Relaxed point defects in Ni7Ge4 (Imm2)

Each is one defect in a periodic cell, named by the atoms that it adds and removes. Nearby atoms may have rearranged, and its site needn't be the most stable one. Unless it was free, the lattice is the bulk crystal's, which may come from another functional.

One Ni vacancy (Ge32Ni55), relaxed in r2SCAN:
87
Lattice="7.8192 0 -6.7978 0 9.9642 6.7978 15.6383 19.9283 13.5956" pbc="T T T"
Ni 9.796 4.881 -3.42
Ge 6.092 2.445 -3.303
Ge 7.819 5.007 -2.12
Ni 5.932 3.739 -1.145
Ni 9.832 6.215 -1.137
Ge 7.819 7.521 0.002
Ge 5.908 4.936 1.014
Ni 5.86 7.344 1.141
Ni 9.778 7.344 1.141
Ni 1.972 2.527 1.191
Ge 13.688 9.927 1.318
Ge 9.785 9.964 1.291
Ni 11.795 11.21 2.234
Ni 3.898 6.198 2.321
Ni 7.819 8.707 2.255
Ni 7.819 11.186 2.357
Ge 13.683 12.463 3.349
Ge 1.973 7.411 3.421
Ge 5.852 7.46 3.406
Ni 13.7 14.943 3.4
Ni 17.576 14.943 3.4
Ge 9.546 12.409 3.495
Ge 3.916 10.035 4.383
Ge 7.819 9.957 4.426
Ni 11.666 12.485 4.445
Ni 3.916 7.667 4.566
Ge 15.638 14.931 4.741
Ge 11.74 14.969 4.706
Ni 5.897 11.181 5.519
Ni 9.742 11.181 5.519
Ni 1.91 8.748 5.664
Ni 5.919 8.749 5.687
Ni 9.706 13.703 5.653
Ni 13.675 13.699 5.704
Ni 13.666 16.189 5.678
Ni 17.611 16.189 5.678
Ge 7.819 12.469 6.447
Ni 3.919 9.934 6.755
Ni 7.819 10.065 6.811
Ge 3.923 12.416 6.757
Ge 11.735 17.429 6.819
Ge 15.638 17.484 6.796
Ni 5.97 12.437 7.835
Ni 9.668 12.437 7.835
Ge 9.73 14.9 7.812
Ge 13.654 14.924 7.818
Ni 13.689 17.329 7.953
Ni 17.588 17.329 7.953
Ge 17.589 19.891 8.116
Ge 21.492 19.928 8.089
Ni 3.996 13.729 8.901
Ni 7.819 16.134 8.999
Ni 19.482 21.174 9.031
Ni 7.819 13.697 9.06
Ni 11.741 16.162 9.118
Ni 11.702 18.691 9.057
Ni 15.638 18.659 9.064
Ni 15.638 21.139 9.137
Ge 17.594 22.428 10.146
Ge 9.786 17.424 10.204
Ge 13.665 17.375 10.219
Ni 21.481 24.809 10.176
Ge 15.638 19.912 11.222
Ge 11.722 19.999 11.181
Ni 19.611 22.449 11.243
Ni 7.819 17.472 11.314
Ni 15.638 22.353 11.342
Ni 11.722 17.631 11.363
Ge 19.537 24.933 11.504
Ni 13.632 21.16 12.381
Ni 17.644 21.16 12.381
Ni 9.719 18.713 12.484
Ni 13.729 18.712 12.461
Ni 17.602 23.663 12.502
Ni 21.445 26.143 12.458
Ni 11.719 19.898 13.552
Ni 15.638 19.985 13.583
Ge 11.715 22.38 13.555
Ge 15.638 22.429 13.614
Ge 19.542 27.393 13.617
Ge 17.622 24.889 14.615
Ni 13.666 22.455 14.786
Ni 11.642 23.693 15.699
Ni 15.638 23.661 15.823
Ni 15.638 26.086 15.853
Ni 19.575 28.655 15.855
Ni 15.638 27.433 18.126

One Ge vacancy (Ge31Ni56), relaxed in r2SCAN:
87
Lattice="7.8192 0 -6.7978 0 9.9642 6.7978 15.6383 19.9283 13.5956" pbc="T T T"
Ni 9.786 4.964 -3.373
Ge 7.819 4.985 -2.045
Ni 5.894 3.75 -1.06
Ni 9.808 6.248 -1.106
Ge 3.832 2.457 -0.022
Ge 7.819 7.545 0.037
Ni 11.757 9.905 -0.032
Ni 1.564 2.398 0.851
Ge 5.825 4.963 1.031
Ni 5.858 7.375 1.186
Ni 9.781 7.375 1.186
Ge 9.75 9.925 1.276
Ge 13.68 9.972 1.343
Ni 11.606 11.214 2.214
Ni 3.908 6.206 2.345
Ni 7.819 8.69 2.271
Ni 7.819 11.153 2.412
Ge 9.728 12.461 3.223
Ge 1.967 7.462 3.43
Ge 5.817 7.441 3.45
Ge 13.85 12.471 3.514
Ge 4.002 10.069 4.374
Ni 11.684 12.522 4.416
Ge 7.819 9.933 4.462
Ni 3.874 7.738 4.615
Ni 7.819 12.425 4.553
Ge 11.721 15.005 4.731
Ge 15.638 14.829 4.78
Ni 5.941 8.758 5.645
Ni 5.843 11.215 5.633
Ni 9.796 11.215 5.633
Ni 13.587 13.735 5.648
Ni 9.745 13.714 5.738
Ni 13.652 16.201 5.677
Ni 17.625 16.201 5.677
Ni 1.837 8.779 5.774
Ni 7.819 10.015 6.83
Ge 7.819 12.471 6.846
Ge 15.638 17.494 6.791
Ni 19.519 19.869 6.765
Ge 11.748 17.4 6.857
Ge 13.806 14.844 7.805
Ge 9.813 14.927 7.828
Ni 5.818 12.482 8.004
Ni 9.821 12.482 8.004
Ni 13.711 17.267 7.965
Ni 17.565 17.267 7.965
Ge 17.596 19.936 8.141
Ge 21.527 19.889 8.074
Ni 3.772 13.73 8.851
Ni 7.819 13.699 9.042
Ni 7.819 16.121 9.012
Ni 19.67 21.178 9.012
Ni 11.73 16.17 9.143
Ni 11.778 18.696 9.07
Ni 15.638 18.679 9.094
Ni 15.638 21.165 9.186
Ge 21.549 22.425 10.02
Ni 5.872 14.926 10.181
Ni 9.767 14.926 10.181
Ge 9.821 17.405 10.248
Ge 13.671 17.426 10.228
Ni 21.491 24.893 10.223
Ge 17.427 22.435 10.312
Ge 11.636 20.033 11.172
Ni 19.593 22.486 11.214
Ni 7.819 17.39 11.309
Ge 15.638 19.927 11.281
Ni 11.764 17.702 11.413
Ge 19.556 24.969 11.529
Ni 15.638 22.307 11.951
Ni 13.525 21.123 12.307
Ni 17.752 21.123 12.307
Ni 9.698 18.722 12.442
Ni 17.69 23.699 12.446
Ni 21.469 26.176 12.49
Ni 13.801 18.743 12.571
Ni 15.638 20.314 13.603
Ge 11.807 22.385 13.573
Ge 19.529 27.364 13.655
Ni 14.074 22.326 14.446
Ge 17.47 24.808 14.602
Ni 11.867 23.694 15.649
Ni 15.638 23.681 15.893
Ni 15.638 26.095 15.888
Ni 19.499 28.661 15.868
Ni 15.638 27.442 18.145
